Relaxed surfaces of GeSeP2Sc4 (P4/mmm)

Miller indices refer to the conventional cell with roughly a = 5.4 Å, c = 5.4 Å. A slab's termination, or an adsorbate's site, needn't be the most stable one. Unless it was free, the lattice is the bulk crystal's, which may come from another functional.

A (001) slab (2 Ge, 4 P, 8 Sc and 2 Se atoms), relaxed in r2SCAN with the first 8 atoms held:
16
Lattice="5.3943 0 0 0 5.3943 0 0 0 23.0143" pbc="T T F"
P 2.697 0 6.155
P 0 2.697 6.155
Sc 2.697 2.697 6.228
Sc 0 0 6.273
Ge 0 0 8.905
Sc 2.697 0 8.905
Sc 0 2.697 8.905
Se 2.697 2.697 8.905
Sc 0 0 11.618
P 2.697 0 11.585
P 0 2.697 11.585
Sc 2.697 2.697 11.647
Sc 2.697 0 14.161
Sc 0 2.697 14.161
Se 2.697 2.697 14.431
Ge 0 0 14.458

A (001) slab (2 Ge, 4 P, 8 Sc and 2 Se atoms), relaxed in r2SCAN with the first 8 atoms held:
16
Lattice="5.3943 0 0 0 5.3943 0 0 0 23.0143" pbc="T T F"
Ge 0 0 6.056
Se 2.697 2.697 6.089
Sc 2.697 0 6.339
Sc 0 2.697 6.339
Sc 0 0 8.905
P 2.697 0 8.905
P 0 2.697 8.905
Sc 2.697 2.697 8.905
Ge 0 0 11.576
Sc 2.697 0 11.628
Sc 0 2.697 11.628
Se 2.697 2.697 11.616
Sc 0 0 14.222
Sc 2.697 2.697 14.289
P 2.697 0 14.36
P 0 2.697 14.36

A (001) slab with H added as an adsorbate (2 Ge, 1 H, 4 P, 8 Sc and 2 Se atoms), relaxed in r2SCAN with the first 8 atoms held:
17
Lattice="5.3943 0 0 0 5.3943 0 0 0 23.0143" pbc="T T F"
P 2.697 0 6.155
P 0 2.697 6.155
Sc 2.697 2.697 6.228
Sc 0 0 6.273
Ge 0 0 8.905
Sc 2.697 0 8.905
Sc 0 2.697 8.905
Se 2.697 2.697 8.905
Sc 0.005 0.005 11.576
Sc 2.687 2.687 11.635
P 5.381 2.695 11.598
P 2.695 5.381 11.598
Sc 5.385 2.562 14.124
Sc 2.562 5.385 14.124
Se 2.679 2.679 14.422
Ge 5.243 5.243 14.475
H 0.766 0.766 15.42

A (001) slab with H added as an adsorbate (2 Ge, 1 H, 4 P, 8 Sc and 2 Se atoms), relaxed in r2SCAN with the first 8 atoms held:
17
Lattice="5.3943 0 0 0 5.3943 0 0 0 23.0143" pbc="T T F"
P 2.697 0 6.155
P 0 2.697 6.155
Sc 2.697 2.697 6.228
Sc 0 0 6.273
Ge 0 0 8.905
Sc 2.697 0 8.905
Sc 0 2.697 8.905
Se 2.697 2.697 8.905
P 2.689 0 11.614
Sc 5.371 0 11.581
P 0.032 2.697 11.573
Sc 2.725 2.697 11.633
Sc 0.107 2.697 14.078
Sc 2.837 0 14.152
Se 2.808 2.697 14.432
Ge 0.148 0 14.502
H 4.434 0 15.648

A (001) slab with H added as an adsorbate (2 Ge, 1 H, 4 P, 8 Sc and 2 Se atoms), relaxed in r2SCAN with the first 8 atoms held:
17
Lattice="5.3943 0 0 0 5.3943 0 0 0 23.0143" pbc="T T F"
P 2.697 0 6.155
P 0 2.697 6.155
Sc 2.697 2.697 6.228
Sc 0 0 6.273
Ge 0 0 8.905
Sc 2.697 0 8.905
Sc 0 2.697 8.905
Se 2.697 2.697 8.905
Sc 0 0 11.593
P 2.697 0 11.584
P 0 2.697 11.584
Sc 2.697 2.697 11.634
Sc 2.697 0 14.097
Sc 0 2.697 14.097
Se 2.697 2.697 14.448
Ge 0 0 14.505
H 0 0 16.067

A (001) slab with CO added as an adsorbate (1 C, 2 Ge, 1 O, 4 P, 8 Sc and 2 Se atoms), relaxed in r2SCAN with the first 8 atoms held:
18
Lattice="5.3943 0 0 0 5.3943 0 0 0 23.0143" pbc="T T F"
Ge 0 0 6.056
Se 2.697 2.697 6.089
Sc 2.697 0 6.339
Sc 0 2.697 6.339
Sc 0 0 8.905
P 2.697 0 8.905
P 0 2.697 8.905
Sc 2.697 2.697 8.905
Ge 0 0.003 11.586
Sc 2.697 0.003 11.634
Sc 0 2.7 11.634
Se 2.697 2.7 11.596
Sc 0 0.005 14.225
Sc 2.697 2.702 14.32
P 2.697 0.005 14.369
P 0 2.702 14.369
C 2.697 2.717 16.656
O 2.697 2.728 17.786
